Relaxed surfaces of SrRbPd4 (F-43m)

Miller indices refer to the conventional cell with roughly a = 8.0 Å. A slab's termination, or an adsorbate's site, needn't be the most stable one. Unless it was free, the lattice is the bulk crystal's, which may come from another functional.

A (111) slab (12 Pd, 3 Rb and 3 Sr atoms), relaxed in r2SCAN with the first 6 atoms held:
18
Lattice="5.5847 0 0 -2.7924 4.8365 0 0 0 29.0051" pbc="T T F"
Pd 2.792 1.612 12.51
Sr 0 3.224 13.075
Pd 1.4 0.808 14.784
Pd 4.185 0.808 14.784
Pd 2.792 3.22 14.784
Rb 0 3.224 16.495
Pd 0 3.224 8.105
Sr 0 0 8.545
Pd 2.792 0.02 10.229
Pd 1.413 2.408 10.229
Pd 4.171 2.408 10.229
Rb 0 0 11.954
Pd 0 0 17.048
Sr 2.792 1.612 17.694
Pd 0 1.611 19.317
Pd -1.397 4.031 19.317
Pd 1.397 4.031 19.317
Rb 2.792 1.612 21.422

A (111) slab (24 Pd, 6 Rb and 6 Sr atoms), relaxed in r2SCAN with the first 14 atoms held:
36
Lattice="5.5847 0 0 0 9.673 0 0 0 29.5797" pbc="T T F"
Pd 2.792 1.612 12.51
Pd 0 6.449 12.51
Sr 0 3.224 13.075
Sr 2.792 8.061 13.075
Pd 1.4 0.808 14.784
Pd 4.185 0.808 14.784
Pd 2.792 3.22 14.784
Pd 1.392 5.645 14.784
Pd 4.192 5.645 14.784
Pd 0 8.056 14.784
Rb 0 3.224 16.495
Rb 2.792 8.061 16.495
Pd 0 0 17.07
Pd 2.792 4.837 17.07
Pd 0 3.203 8.09
Sr 2.792 4.759 8.603
Sr 0 0.059 8.679
Pd 1.414 2.399 10.234
Pd 4.17 2.399 10.234
Pd 0 4.875 10.202
Pd 1.403 7.267 10.187
Pd 4.182 7.267 10.187
Pd 2.792 9.652 10.22
Rb 2.792 4.853 11.961
Rb 0 9.656 11.987
Sr 2.792 1.612 17.742
Sr 0 6.449 17.713
Pd 0 1.551 19.327
Pd 1.429 4.069 19.319
Pd 4.156 4.069 19.319
Pd 2.792 6.469 19.308
Pd 1.398 8.844 19.315
Pd 4.187 8.844 19.315
Pd 0 3.233 21.363
Rb 0 6.547 21.515
Rb 2.792 1.472 21.584

A (110) slab (20 Pd, 5 Rb and 5 Sr atoms), relaxed in r2SCAN:
30
Lattice="5.5847 0 0 0 7.898 0 0 0 29.8543" pbc="T T F"
Rb 0 6.372 8.136
Pd 0 2.836 8.159
Pd 1.422 0.99 9.503
Pd 4.163 0.99 9.503
Sr 2.792 3.823 9.455
Pd 2.792 6.873 10.705
Pd 0 3.018 10.797
Sr 0 7.783 12.031
Pd 1.396 4.952 12.086
Pd 4.189 4.952 12.086
Rb 2.792 1.939 12.241
Pd 0 2.957 13.54
Pd 2.792 6.861 13.528
Pd 1.379 0.951 14.927
Pd 4.206 0.951 14.927
Sr 2.792 3.959 14.927
Rb 0 5.915 14.927
Pd 0 2.957 16.314
Pd 2.792 6.861 16.326
Rb 2.792 1.939 17.614
Pd 1.396 4.952 17.768
Pd 4.189 4.952 17.768
Sr 0 7.783 17.823
Pd 0 3.018 19.057
Pd 2.792 6.873 19.15
Pd 1.422 0.99 20.351
Pd 4.163 0.99 20.351
Sr 2.792 3.823 20.399
Pd 0 2.836 21.695
Rb 0 6.372 21.718

A (100) slab (32 Pd, 8 Rb and 8 Sr atoms), relaxed in r2SCAN:
48
Lattice="7.898 0 0 0 7.898 0 0 0 31.6959" pbc="T T F"
Sr 0 0 8.485
Rb 2.614 2.614 8.494
Rb 5.284 5.284 8.494
Pd 5.049 0.855 9.13
Pd 7.043 2.849 9.13
Pd 0.855 5.049 9.13
Pd 2.849 7.043 9.13
Pd 4.938 2.96 10.937
Pd 2.96 4.938 10.937
Pd 6.934 0.964 11.074
Pd 0.964 6.934 11.074
Sr 3.949 0 11.831
Sr 0 3.949 11.831
Pd 2.95 2.95 12.847
Pd 4.948 4.948 12.847
Pd 1.018 1.018 12.918
Pd 6.88 6.88 12.918
Rb 5.911 1.987 13.887
Rb 1.987 5.911 13.887
Pd 2.969 1.001 14.86
Pd 1.001 2.969 14.86
Pd 6.897 4.929 14.86
Pd 4.929 6.897 14.86
Sr 0 0 15.846
Sr 3.949 3.949 15.85
Pd 4.95 0.98 16.836
Pd 6.918 2.948 16.836
Pd 0.98 4.95 16.836
Pd 2.948 6.918 16.836
Rb 1.962 1.962 17.809
Rb 5.936 5.936 17.809
Pd 6.899 0.999 18.849
Pd 4.967 2.931 18.778
Pd 2.931 4.967 18.778
Pd 0.999 6.899 18.849
Sr 3.949 0 19.865
Sr 0 3.949 19.865
Pd 2.985 2.985 20.621
Pd 4.913 4.913 20.621
Pd 0.989 0.989 20.759
Pd 6.909 6.909 20.759
Pd 3.094 1.1 22.566
Pd 1.1 3.094 22.566
Pd 6.798 4.804 22.566
Pd 4.804 6.798 22.566
Rb 6.563 1.335 23.202
Sr 3.949 3.949 23.211
Rb 1.335 6.563 23.202

A (311) slab (20 Pd, 5 Rb and 5 Sr atoms), relaxed in r2SCAN with the first 11 atoms held:
30
Lattice="5.5847 0 0 -2.7924 9.2612 0 0 0 26.9144" pbc="T T F"
Pd 2.792 5.889 11.82
Sr 2.792 0.842 12.713
Pd 1.4 3.79 13.008
Pd 4.185 3.79 13.008
Pd 2.792 8.422 13.014
Rb 0 6.735 13.308
Pd 0 1.679 14.202
Sr 2.792 5.893 15.094
Pd 0 4.212 15.396
Pd -1.4 8.841 15.389
Pd 1.4 8.841 15.389
Rb 2.792 5.574 7.349
Sr 0 0.128 8.097
Pd -0.001 7.665 8.314
Pd 1.378 2.875 8.407
Pd 4.206 2.875 8.407
Pd 2.792 0.821 9.505
Sr 0 5.097 10.265
Pd -1.422 7.961 10.608
Pd 1.421 7.962 10.608
Pd 2.792 3.404 10.672
Rb 0 1.694 11.036
Rb 2.793 2.519 15.59
Pd 0 6.757 16.649
Sr 0.001 1.745 17.5
Pd 2.793 0.057 17.658
Pd -1.388 4.615 17.662
Pd 1.389 4.615 17.662
Pd 2.793 2.556 18.733
Rb 2.793 7.304 18.96
